Relaxed surfaces of Cs2TlBr5 (Pnma)

Miller indices refer to the conventional cell with roughly a = 13.3 Å, b = 7.8 Å, c = 23.5 Å. A slab's termination, or an adsorbate's site, needn't be the most stable one. Unless it was free, the lattice is the bulk crystal's, which may come from another functional.

A (113) slab (120 Br, 48 Cs and 24 Tl atoms), relaxed in r2SCAN+rVV10 with the first 118 atoms held:
192
Lattice="15.3126 0 0 -3.474 30.7836 0 0 0 34.5766" pbc="T T F"
Cs -1.161 20.79 12.575
Br 5.01 5.059 12.675
Tl 0.425 5.626 12.654
Tl 8.237 12.541 12.778
Br -0.998 13.994 12.802
Br 8.067 2.636 13.055
Br 2.243 11.479 13.155
Br 10.444 22.06 13.35
Br 0.168 24.326 13.264
Br 10.276 28.578 13.303
Cs 5.54 8.772 13.388
Br 5.194 26.352 13.456
Tl 2.554 18.644 13.615
Br 5.091 19.673 13.577
Br 8.495 6.491 13.721
Br 0.054 17.497 13.671
Cs 11.262 4.233 13.928
Br 5.738 12.655 13.92
Tl 9.677 19.737 14.141
Br 8.854 10.299 14.224
Cs 15.173 1.153 14.316
Cs 6.749 29.447 14.275
Br 12.181 7.927 14.434
Cs 6.295 16.347 14.546
Br -0.832 29.669 14.525
Br 11.872 18.427 14.721
Br 6.758 22.977 14.663
Br 1.607 20.92 14.839
Br 11.805 25.47 14.781
Br 9.197 14.228 14.977
Cs 2.07 27.55 14.957
Br -0.342 5.187 15.069
Cs 11.978 11.96 15.187
Cs 1.616 14.45 15.227
Br 2.985 2.815 15.279
Tl -1.312 24.161 15.361
Br 6.101 0.458 15.583
Cs 0.576 8.881 15.575
Br 3.344 6.622 15.782
Br 8.31 26.4 15.832
Br 3.273 24.224 15.926
Tl 5.81 25.254 15.888
Br 3.171 17.545 16.047
Cs 6.298 4.341 16.115
Br 13.401 15.319 16.199
Br 8.197 19.571 16.238
Br -2.079 21.837 16.153
Br 9.596 1.635 16.347
Br 3.771 10.477 16.448
Tl 3.601 0.573 16.725
Br 9.362 29.903 16.7
Tl 11.414 7.487 16.849
Br 6.828 8.055 16.828
Cs 9.525 23.107 16.927
Cs 4.561 20.928 17.144
Cs 7.299 11.567 17.164
Br 4.851 27.679 17.231
Br 13.271 3.305 17.254
Br 9.934 5.438 17.322
Br -0.433 11.847 17.346
Br 4.686 14.033 17.255
Br -0.267 25.493 17.321
Cs -0.143 18.598 17.433
Cs -2.881 27.959 17.413
Cs 10.206 16.419 17.649
Br 1.064 0.687 17.749
Tl 11.791 1.255 17.728
Tl 4.291 8.17 17.852
Br 10.369 9.623 17.876
Br 0.647 29.049 18.129
Br 13.609 7.108 18.229
Br 11.534 19.955 18.338
Br 6.497 17.689 18.424
Br 6.33 24.207 18.377
Cs 1.594 4.401 18.462
Br 1.248 21.981 18.53
Br 11.421 13.126 18.745
Tl -1.392 14.272 18.689
Br 1.145 15.302 18.651
Br 4.549 2.12 18.795
Br 1.791 8.284 18.994
Cs 3.842 30.645 19.002
Tl 5.73 15.365 19.216
Br 4.908 5.927 19.298
Cs 2.802 25.076 19.35
Cs 7.753 27.565 19.39
Br 8.234 3.555 19.508
Cs 2.349 11.976 19.62
Br 10.534 25.298 19.599
Br 2.812 18.606 19.737
Br 7.926 14.056 19.795
Br 12.973 16.549 19.913
Br 7.859 21.098 19.855
Cs -1.876 23.179 20.031
Br 11.024 0.816 20.143
Br 5.25 9.857 20.051
Cs 8.032 7.589 20.261
Cs 12.982 10.079 20.301
Tl 10.054 19.789 20.435
Br 10.877 29.227 20.353
Cs 11.943 4.509 20.649
Br -1.319 26.871 20.657
Br 14.71 2.251 20.856
Br 4.364 22.029 20.906
Br -0.673 19.853 21
Tl 1.864 20.882 20.962
Br -0.775 13.174 21.121
Br 9.287 17.466 21.227
Cs -1.122 30.754 21.189
Br 9.455 10.948 21.273
Br 4.251 15.2 21.313
Br 2.176 28.047 21.422
Br -0.175 6.106 21.522
Br 5.416 25.532 21.775
Tl 11.494 26.985 21.799
Tl 7.467 3.116 21.923
Br 2.882 3.684 21.902
Cs 5.579 18.736 22.002
Br 4.266 28.678 8.171
Br 8.926 30.666 8.387
Br 0.977 12.793 9.419
Cs 13.538 2.969 9.581
Br 6.501 3.192 9.566
Br 10.648 27.093 9.745
Br 0.349 29.683 9.716
Cs 9.26 1.029 10.008
Tl 2.634 28.518 10.11
Br 7.036 7.193 10.163
Cs 0.673 16.343 10.389
Br 10.139 4.7 10.487
Cs 4.592 13.158 10.645
Tl 9.672 29.492 10.704
Br -3.229 30.769 10.707
Br 7.276 10.959 10.76
Br 1.981 26.103 10.921
Br 7.167 28.451 10.927
Br 1.921 19.696 11.097
Cs 10.125 8.445 11.261
Br 13.463 6.078 11.391
Br 7.704 14.889 11.428
Tl 7.46 4.888 11.49
Br 1.236 3.405 11.6
Tl 0.113 11.847 11.7
Br 10.788 12.388 11.741
Cs -1.818 27.621 11.773
Br 13.845 9.884 11.96
Br 8.616 18.418 12.199
Br 12.133 1.111 12.271
Cs 4.558 1.609 12.267
Br 1.862 7.73 12.284
Cs 8.65 25.528 12.327
Br 3.557 29.706 12.257
Cs 11.074 15.742 12.407
Br 3.431 16.143 12.394
Cs 3.705 22.979 12.592
Cs 0.714 16.547 21.984
Cs 11.081 13.998 22.25
Br 0.987 23.383 22.183
Cs 8.657 23.784 22.169
Br 6.03 1.012 22.293
Cs 3.334 7.134 22.31
Br 11.072 7.632 22.306
Br 0.862 9.82 22.32
Br 11.115 21.108 22.377
Br 5.886 29.642 22.617
Cs 6.236 11.905 22.803
Br 8.943 27.138 22.836
Tl 4.306 27.679 22.877
Br 6.657 5.337 22.976
Tl 0.432 3.854 23.086
Br 12.027 24.637 23.149
Br 9.742 2.664 23.186
Cs 13.08 0.298 23.316
Br 2.498 19.83 23.48
Br 12.564 11.075 23.649
Br 2.437 13.423 23.656
Br -2.857 28.567 23.816
Br 7.647 8.757 23.87
Tl 10.059 10.034 23.873
Cs -0.174 26.368 23.931
Br 13.065 4.043 24.089
Cs 3.746 23.183 24.188
Br 0.856 1.549 24.414
Tl 1.784 11.008 24.467
Cs 13.945 7.714 24.569
Br 9.083 12.433 24.832
Br 4.069 9.843 24.861
Br 1.392 5.55 25.01
Cs 9.667 5.773 24.995
Br 3.442 26.733 25.158
Br 10.805 8.86 26.19
Br 0.153 10.848 26.405
